Relaxed structures: FrPbCO3F

Films of FrPbCO3F with (11-20) faces were cut to different thicknesses. Each has the bulk's composition, and bare surfaces. Indices refer to the conventional cell of the ordered crystal (P-6m2). The in-plane lattice was held at the bulk's, and all atoms relaxed.

FrPbCO3F (P-6m2), relaxed in PBEsol:
{"group": "P-6m2", "cell": {"a": 5.416, "c": 5.01}, "sites": [["C", "1f", "2/3", "1/3", 0.5], ["F", "1c", "1/3", "2/3", 0], ["Fr", "1a", 0, 0, 0], ["O", "3k", 0.3912, 0.1956, 0.5], ["Pb", "1d", "1/3", "2/3", 0.5]]}

FrPbCO3F (P-6m2), relaxed in r2SCAN+rVV10:
{"group": "P-6m2", "cell": {"a": 5.407, "c": 5.022}, "sites": [["C", "1f", "2/3", "1/3", 0.5], ["F", "1c", "1/3", "2/3", 0], ["Fr", "1a", 0, 0, 0], ["O", "3k", 0.3916, 0.1958, 0.5], ["Pb", "1d", "1/3", "2/3", 0.5]]}

The (11-20) surface of FrPbCO3F (P-6m2), 5.4 Å film, relaxed in HSE06:
14
Lattice="9.4779 0 0 0 5.0717 0 0 0 17.9463" pbc="T T F"
O 8.406 2.536 6.682
Fr 5.003 0 7.333
Pb 1.259 2.536 7.579
F 1.39 0 7.849
C 7.95 2.536 7.853
O 6.689 2.536 8.097
O 8.793 2.536 8.858
O 4.054 2.536 9.089
O 1.95 2.536 9.849
F 6.129 0 10.097
C 3.211 2.536 10.093
Pb 5.998 2.536 10.367
Fr 0.264 0 10.613
O 3.668 2.536 11.264

The (11-20) surface of FrPbCO3F (P-6m2), 5.4 Å film, relaxed in PBEsol:
14
Lattice="9.3812 0 0 0 5.0096 0 0 0 17.9463" pbc="T T F"
O 8.369 2.505 6.665
Fr 4.845 0 7.4
Pb 1.29 2.505 7.624
C 7.868 2.505 7.825
F 1.453 0 7.884
O 6.588 2.505 8.027
O 8.675 2.505 8.875
O 3.984 2.505 9.072
O 1.897 2.505 9.919
F 6.143 0 10.062
C 3.177 2.505 10.121
Pb 5.981 2.505 10.323
Fr 0.154 0 10.546
O 3.679 2.505 11.281

The (11-20) surface of FrPbCO3F (P-6m2), 5.4 Å film, relaxed in r2SCAN:
14
Lattice="9.431 0 0 0 5.0571 0 0 0 17.9463" pbc="T T F"
O 8.387 2.529 6.67
Fr 4.904 0 7.342
Pb 1.287 2.529 7.602
C 7.914 2.529 7.838
F 1.416 0 7.891
O 6.643 2.529 8.069
O 8.746 2.529 8.863
O 4.03 2.529 9.083
O 1.928 2.529 9.878
F 6.131 0 10.056
C 3.199 2.529 10.108
Pb 6.002 2.529 10.344
Fr 0.188 0 10.604
O 3.671 2.529 11.276

The (11-20) surface of FrPbCO3F (P-6m2), 5.4 Å film, relaxed in r2SCAN+rVV10:
14
Lattice="9.3651 0 0 0 5.0223 0 0 0 17.9463" pbc="T T F"
O 8.33 2.511 6.665
Fr 4.834 0 7.363
Pb 1.295 2.511 7.607
C 7.855 2.511 7.831
F 1.437 0 7.902
O 6.585 2.511 8.063
O 8.685 2.511 8.858
O 4.002 2.511 9.088
O 1.902 2.511 9.883
F 6.119 0 10.044
C 3.173 2.511 10.115
Pb 5.978 2.511 10.339
Fr 0.152 0 10.583
O 3.647 2.511 11.281

The (11-20) surface of FrPbCO3F (P-6m2), 8.1 Å film, relaxed in HSE06:
21
Lattice="9.4779 0 0 0 5.0717 0 0 0 20.6544" pbc="T T F"
O 8.602 2.536 6.493
Fr 4.811 0 7.429
Pb 1.268 2.536 7.632
C 7.978 2.536 7.593
F 1.508 0 7.732
O 6.716 2.536 7.712
O 8.712 2.536 8.694
O 3.899 2.536 9.22
F 6.026 0 10.327
Fr 9.354 0 10.327
O 1.961 2.536 10.327
C 3.24 2.536 10.327
Pb 6.165 2.536 10.327
O 3.899 2.536 11.434
O 8.712 2.536 11.961
F 1.508 0 12.922
O 6.716 2.536 12.943
Pb 1.268 2.536 13.022
C 7.978 2.536 13.062
Fr 4.811 0 13.226
O 8.602 2.536 14.161

The (11-20) surface of FrPbCO3F (P-6m2), 8.1 Å film, relaxed in r2SCAN:
21
Lattice="9.431 0 0 0 5.0571 0 0 0 20.6544" pbc="T T F"
O 8.565 2.529 6.508
Fr 4.774 0 7.454
C 7.936 2.529 7.609
Pb 1.294 2.529 7.683
O 6.666 2.529 7.727
F 1.526 0 7.807
O 8.667 2.529 8.725
O 3.867 2.529 9.215
F 5.985 0 10.327
Fr 9.291 0 10.327
O 1.921 2.529 10.327
C 3.213 2.529 10.327
Pb 6.172 2.529 10.327
O 3.867 2.529 11.439
O 8.667 2.529 11.93
F 1.526 0 12.847
O 6.666 2.529 12.928
Pb 1.294 2.529 12.971
C 7.936 2.529 13.045
Fr 4.774 0 13.2
O 8.565 2.529 14.146

The (11-20) surface of FrPbCO3F (P-6m2), 8.1 Å film, relaxed in r2SCAN+rVV10:
21
Lattice="9.3651 0 0 0 5.0223 0 0 0 20.6544" pbc="T T F"
O 8.507 2.511 6.519
Fr 4.74 0 7.475
C 7.876 2.511 7.617
Pb 1.303 2.511 7.706
O 6.606 2.511 7.734
F 1.532 0 7.847
O 8.603 2.511 8.735
O 3.835 2.511 9.214
F 5.94 0 10.327
Fr 9.215 0 10.327
O 1.89 2.511 10.327
C 3.185 2.511 10.327
Pb 6.147 2.511 10.327
O 3.835 2.511 11.44
O 8.603 2.511 11.919
F 1.532 0 12.807
Pb 1.303 2.511 12.948
O 6.606 2.511 12.92
C 7.876 2.511 13.038
Fr 4.74 0 13.18
O 8.507 2.511 14.135

The (11-20) surface of FrPbCO3F (P-6m2), 10.8 Å film, relaxed in HSE06:
28
Lattice="9.4779 0 0 0 5.0717 0 0 0 23.3625" pbc="T T F"
O 8.47 2.536 6.367
Fr 4.836 0 7.1
Pb 1.302 2.536 7.442
C 7.96 2.536 7.506
F 1.516 0 7.643
O 6.685 2.536 7.707
O 8.744 2.536 8.562
O 4.039 2.536 8.901
O 1.969 2.536 9.739
F 6.105 0 9.887
C 3.237 2.536 9.927
Pb 6.163 2.536 10.006
Fr 0.008 0 10.443
O 3.734 2.536 11.095
O 8.473 2.536 12.267
Fr 4.747 0 12.92
Pb 1.424 2.536 13.357
C 7.976 2.536 13.435
F 1.366 0 13.475
O 6.708 2.536 13.624
O 8.778 2.536 14.461
O 4.005 2.536 14.8
F 6.255 0 15.719
O 1.946 2.536 15.655
C 3.221 2.536 15.856
Pb 6.041 2.536 15.92
Fr 0.097 0 16.263
O 3.731 2.536 16.995

The (11-20) surface of FrPbCO3F (P-6m2), 10.8 Å film, relaxed in PBEsol:
28
Lattice="9.3812 0 0 0 5.0096 0 0 0 23.3625" pbc="T T F"
O 8.424 2.505 6.486
Fr 4.746 0 7.298
Pb 1.308 2.505 7.597
C 7.866 2.505 7.615
F 1.54 0 7.796
O 6.578 2.505 7.778
O 8.615 2.505 8.712
O 3.959 2.505 9.016
O 1.902 2.505 9.924
F 6.111 0 9.995
C 3.187 2.505 10.069
Pb 6.164 2.505 10.126
Fr 9.371 0 10.476
O 3.715 2.505 11.237
O 8.406 2.505 12.125
Fr 4.68 0 12.886
Pb 1.474 2.505 13.237
C 7.878 2.505 13.293
F 1.42 0 13.367
O 6.592 2.505 13.439
O 8.65 2.505 14.346
O 3.924 2.505 14.65
F 6.231 0 15.566
O 1.887 2.505 15.585
C 3.175 2.505 15.747
Pb 5.999 2.505 15.765
Fr 0.055 0 16.065
O 3.733 2.505 16.876

The (11-20) surface of FrPbCO3F (P-6m2), 10.8 Å film, relaxed in r2SCAN:
28
Lattice="9.431 0 0 0 5.0571 0 0 0 23.3625" pbc="T T F"
O 8.443 2.529 6.432
Fr 4.783 0 7.186
Pb 1.317 2.529 7.525
C 7.919 2.529 7.57
F 1.518 0 7.759
O 6.637 2.529 7.763
O 8.695 2.529 8.644
O 4.005 2.529 8.964
O 1.935 2.529 9.829
F 6.099 0 9.927
C 3.213 2.529 10.002
Pb 6.168 2.529 10.079
Fr 9.424 0 10.475
O 3.72 2.529 11.172
O 8.436 2.529 12.19
Fr 4.708 0 12.888
Pb 1.453 2.529 13.284
F 1.384 0 13.435
C 7.928 2.529 13.361
O 6.65 2.529 13.533
O 8.72 2.529 14.399
O 3.98 2.529 14.719
F 6.234 0 15.604
O 1.921 2.529 15.6
C 3.203 2.529 15.792
Pb 6.032 2.529 15.838
Fr 0.068 0 16.177
O 3.728 2.529 16.93

The (11-20) surface of FrPbCO3F (P-6m2), 10.8 Å film, relaxed in r2SCAN+rVV10:
28
Lattice="9.3651 0 0 0 5.0223 0 0 0 23.3625" pbc="T T F"
O 8.391 2.511 6.481
Fr 4.739 0 7.255
Pb 1.319 2.511 7.58
C 7.857 2.511 7.615
F 1.522 0 7.827
O 6.576 2.511 7.802
O 8.627 2.511 8.695
O 3.964 2.511 9.011
O 1.901 2.511 9.891
F 6.084 0 9.966
C 3.181 2.511 10.052
Pb 6.151 2.511 10.131
Fr 9.352 0 10.491
O 3.695 2.511 11.221
O 8.377 2.511 12.141
Fr 4.67 0 12.872
Pb 1.468 2.511 13.231
C 7.864 2.511 13.311
F 1.402 0 13.397
O 6.583 2.511 13.471
O 8.646 2.511 14.351
O 3.945 2.511 14.668
F 6.205 0 15.536
O 1.894 2.511 15.561
C 3.175 2.511 15.747
Pb 6.002 2.511 15.783
Fr 0.056 0 16.107
O 3.709 2.511 16.881

The (11-20) surface of FrPbCO3F (P-6m2), 13.5 Å film, relaxed in HSE06:
35
Lattice="9.4779 0 0 0 5.0717 0 0 0 26.0705" pbc="T T F"
O 8.458 2.536 6.308
Fr 4.83 0 7.107
Pb 1.286 2.536 7.393
C 7.945 2.536 7.449
F 1.523 0 7.548
O 6.677 2.536 7.665
O 8.74 2.536 8.499
O 4.015 2.536 8.929
O 1.941 2.536 9.749
F 6.063 0 9.928
C 3.207 2.536 9.943
Pb 6.155 2.536 10.028
Fr 9.414 0 10.225
O 3.692 2.536 11.123
O 8.764 2.536 11.932
F 1.456 0 13.035
Fr 4.755 0 13.035
Pb 1.449 2.536 13.035
O 6.82 2.536 13.035
C 8.079 2.536 13.035
O 8.764 2.536 14.138
O 3.692 2.536 14.948
Fr 9.414 0 15.846
Pb 6.155 2.536 16.043
F 6.063 0 16.143
C 3.207 2.536 16.128
O 1.941 2.536 16.321
O 4.015 2.536 17.141
O 8.74 2.536 17.572
O 6.677 2.536 18.406
F 1.523 0 18.523
C 7.945 2.536 18.622
Pb 1.286 2.536 18.678
Fr 4.83 0 18.963
O 8.458 2.536 19.763

The (11-20) surface of FrPbCO3F (P-6m2), 13.5 Å film, relaxed in PBEsol:
35
Lattice="9.3812 0 0 0 5.0096 0 0 0 26.0705" pbc="T T F"
O 8.442 2.505 6.514
Fr 4.74 0 7.418
C 7.848 2.505 7.628
Pb 1.284 2.505 7.66
F 1.543 0 7.808
O 6.566 2.505 7.774
O 8.584 2.505 8.74
O 3.916 2.505 9.158
F 6.122 0 10.123
O 1.86 2.505 10.067
C 3.149 2.505 10.2
Pb 6.214 2.505 10.229
Fr 9.338 0 10.394
O 3.666 2.505 11.384
O 8.548 2.505 11.919
F 1.615 0 13.035
Fr 4.744 0 13.035
Pb 1.569 2.505 13.035
O 6.604 2.505 13.035
C 7.89 2.505 13.035
O 8.548 2.505 14.152
O 3.666 2.505 14.686
Fr 9.338 0 15.676
Pb 6.214 2.505 15.841
F 6.122 0 15.947
C 3.149 2.505 15.87
O 1.86 2.505 16.004
O 3.916 2.505 16.912
O 8.584 2.505 17.331
F 1.543 0 18.263
O 6.566 2.505 18.297
Pb 1.284 2.505 18.411
C 7.848 2.505 18.442
Fr 4.74 0 18.652
O 8.442 2.505 19.557

The (11-20) surface of FrPbCO3F (P-6m2), 13.5 Å film, relaxed in r2SCAN:
35
Lattice="9.431 0 0 0 5.0571 0 0 0 26.0705" pbc="T T F"
O 8.442 2.529 6.409
Fr 4.779 0 7.248
Pb 1.298 2.529 7.527
C 7.903 2.529 7.543
F 1.531 0 7.703
O 6.627 2.529 7.739
O 8.681 2.529 8.619
O 3.973 2.529 9.047
O 1.902 2.529 9.903
F 6.075 0 10.026
C 3.18 2.529 10.073
Pb 6.181 2.529 10.138
Fr 9.367 0 10.311
O 3.677 2.529 11.257
O 8.667 2.529 11.926
F 1.521 0 13.035
Fr 4.744 0 13.035
Pb 1.501 2.529 13.035
O 6.721 2.529 13.035
C 7.994 2.529 13.035
O 8.667 2.529 14.144
O 3.677 2.529 14.814
Fr 9.367 0 15.76
Pb 6.181 2.529 15.932
F 6.075 0 16.045
C 3.18 2.529 15.997
O 1.902 2.529 16.168
O 3.973 2.529 17.024
O 8.681 2.529 17.452
O 6.627 2.529 18.331
F 1.531 0 18.368
Pb 1.298 2.529 18.543
C 7.903 2.529 18.527
Fr 4.779 0 18.823
O 8.442 2.529 19.661

The (11-20) surface of FrPbCO3F (P-6m2), 13.5 Å film, relaxed in r2SCAN+rVV10:
35
Lattice="9.3651 0 0 0 5.0223 0 0 0 26.0705" pbc="T T F"
O 8.412 2.511 6.491
Fr 4.73 0 7.358
Pb 1.304 2.511 7.63
C 7.848 2.511 7.615
F 1.534 0 7.82
O 6.573 2.511 7.79
O 8.609 2.511 8.705
O 3.924 2.511 9.136
O 1.867 2.511 10.022
F 6.057 0 10.098
C 3.15 2.511 10.17
Pb 6.178 2.511 10.216
Fr 9.299 0 10.381
O 3.66 2.511 11.35
O 8.559 2.511 11.925
F 1.567 0 13.035
Fr 4.721 0 13.035
Pb 1.535 2.511 13.035
O 6.616 2.511 13.035
C 7.896 2.511 13.035
O 8.559 2.511 14.145
O 3.66 2.511 14.721
Fr 9.299 0 15.69
C 3.15 2.511 15.901
Pb 6.178 2.511 15.854
F 6.057 0 15.973
O 1.867 2.511 16.048
O 3.924 2.511 16.935
O 8.609 2.511 17.366
F 1.534 0 18.25
O 6.573 2.511 18.28
Pb 1.304 2.511 18.441
C 7.848 2.511 18.456
Fr 4.73 0 18.712
O 8.412 2.511 19.579
